Relaxed crystal structures

Ag3TaSe4 (I-42m), relaxed in r2SCAN+rVV10:
{"group": "I-42m", "cell": {"a": 6.007, "c": 11.643}, "sites": [["Ta", "2a", 0, 0, 0], ["Ag", "2b", 0, 0, 0.5], ["Ag", "4d", 0, 0.5, 0.25], ["Se", "8i", 0.2327, 0.2327, 0.1183]]}

Ag3VS4 (I-42m), relaxed in r2SCAN+rVV10:
{"group": "I-42m", "cell": {"a": 5.658, "c": 10.889}, "sites": [["V", "2a", 0, 0, 0], ["Ag", "2b", 0, 0, 0.5], ["Ag", "4d", 0, 0.5, 0.25], ["S", "8i", 0.2224, 0.2224, 0.1132]]}

Ag3VS4 (I-42m), relaxed in r2SCANh:
{"group": "I-42m", "cell": {"a": 5.69, "c": 10.988}, "sites": [["V", "2a", 0, 0, 0], ["Ag", "2b", 0, 0, 0.5], ["Ag", "4d", 0, 0.5, 0.25], ["S", "8i", 0.2199, 0.2199, 0.1123]]}

Ag4WS5 (I-4), relaxed in r2SCAN+rVV10:
{"group": "I-4", "cell": {"a": 8.975, "c": 5.472}, "sites": [["W", "2a", 0, 0, 0], ["Ag", "8g", 0.177, 0.4241, 0.0641], ["S", "8g", 0.1176, 0.1644, 0.2314], ["S", "2d", 0, 0.5, 0.75]]}

Ag3VSe4 (Pmn21), relaxed in r2SCAN+rVV10:
{"group": "Pmn2_1", "cell": {"a": 7.986, "b": 7.069, "c": 7.009}, "sites": [["Ag", "2a", 0, 0.1457, 0], ["Ag", "4b", 0.2483, 0.683, 0.989], ["V", "2a", 0, 0.8209, 0.5171], ["Se", "2a", 0, 0.1245, 0.6302], ["Se", "2a", 0, 0.8243, 0.1931], ["Se", "4b", 0.2366, 0.6659, 0.6215]]}

Ag3VS4 (P-43m), relaxed in r2SCAN+rVV10:
{"group": "P-43m", "cell": {"a": 5.594}, "sites": [["V", "1a", 0, 0, 0], ["Ag", "3c", 0, 0.5, 0.5], ["S", "4e", 0.2237, 0.2237, 0.2237]]}

Ag3VS4 (Pmn21), relaxed in r2SCAN+rVV10:
{"group": "Pmn2_1", "cell": {"a": 7.618, "b": 6.732, "c": 6.734}, "sites": [["Ag", "2a", 0, 0.1442, 0], ["Ag", "4b", 0.2444, 0.682, 0.9927], ["V", "2a", 0, 0.822, 0.5233], ["S", "2a", 0, 0.1243, 0.6319], ["S", "2a", 0, 0.825, 0.2048], ["S", "4b", 0.2345, 0.6687, 0.6261]]}

Ag3VS4 (Pmc21), relaxed in r2SCAN+rVV10:
{"group": "Pmc2_1", "cell": {"a": 7.825, "b": 6.719, "c": 13.211}, "sites": [["V", "2a", 0, 0.6454, 0], ["V", "2b", 0.5, 0.0031, 0.2527], ["Ag", "2b", 0.5, 0.6655, 0.999], ["Ag", "4c", 0.2479, 0.1374, 0.9931], ["Ag", "2a", 0, 0.0166, 0.247], ["Ag", "4c", 0.2488, 0.4985, 0.2401], ["S", "2a", 0, 0.9441, 0.06], ["S", "4c", 0.228, 0.492, 0.0527], ["S", "2a", 0, 0.6524, 0.8365], ["S", "2b", 0.5, 0.3058, 0.3089], ["S", "4c", 0.2733, 0.8502, 0.3063], ["S", "2b", 0.5, 0.0014, 0.0899]]}

Ag3VS4 (P-43n), relaxed in r2SCAN+rVV10:
{"group": "P-43n", "cell": {"a": 6.904}, "sites": [["V", "2a", 0, 0, 0], ["Ag", "6d", 0.25, 0, 0.5], ["S", "8e", 0.1821, 0.1821, 0.1821]]}

Ag3NbS4 (P-43n), relaxed in r2SCAN+rVV10:
{"group": "P-43n", "cell": {"a": 7.031}, "sites": [["Nb", "2a", 0, 0, 0], ["Ag", "6d", 0.25, 0, 0.5], ["S", "8e", 0.1891, 0.1891, 0.1891]]}
